Relaxed crystal structures

TiSi2N4 (P63/mmc), no spin, relaxed in r2SCAN+rVV10:
{"group": "P6_3/mmc", "cell": {"a": 2.915, "c": 19.432}, "sites": [["Ti", "2b", 0, 0, 0.25], ["N", "4f", "1/3", "2/3", 0.1891], ["Si", "4f", "1/3", "2/3", 0.0996], ["N", "4f", "1/3", "2/3", 0.5742]]}

HfGe2N4 (R-3m), no spin, relaxed in r2SCAN+rVV10:
{"group": "R-3m", "cell": {"a": 3.153, "c": 28.924}, "sites": [["Hf", "3a", 0, 0, 0], ["N", "6c", 0, 0, 0.2935], ["Ge", "6c", 0, 0, 0.2296], ["N", "6c", 0, 0, 0.122]]}

ReSiN3 (P-3m1), relaxed in r2SCAN+rVV10:
{"group": "P-3m1", "cell": {"a": 2.857, "c": 14.64}, "sites": [["Re", "2c", 0, 0, 0.1611], ["N", "2d", "1/3", "2/3", 0.0806], ["N", "2d", "1/3", "2/3", 0.2472], ["Si", "2d", "1/3", "2/3", 0.366], ["N", "2d", "1/3", "2/3", 0.5995]]}

Ge3WN6 (P-31m), no spin, relaxed in r2SCAN+rVV10:
{"group": "P-31m", "cell": {"a": 5.303, "c": 9.764}, "sites": [["W", "2c", "1/3", "2/3", 0], ["N", "6k", 0.3855, 0, 0.1164], ["Ge", "6k", 0.3347, 0, 0.303], ["N", "6k", 0.6698, 0, 0.3613]]}

AlGeTaN4 (P21/m), no spin, relaxed in r2SCAN+rVV10:
{"group": "P2_1/m", "cell": {"a": 5.366, "b": 3.113, "c": 9.58, "beta": 91.66}, "sites": [["Ta", "2e", 0.2596, 0.25, -0.0091], ["N", "2e", 0.5898, 0.25, 0.1088], ["N", "2e", 0.9101, 0.25, 0.8843], ["Al", "2e", 0.6, 0.25, 0.3971], ["Ge", "2e", 0.9099, 0.25, 0.6868], ["N", "2e", 0.932, 0.25, 0.361], ["N", "2e", 0.5897, 0.25, 0.6097]]}
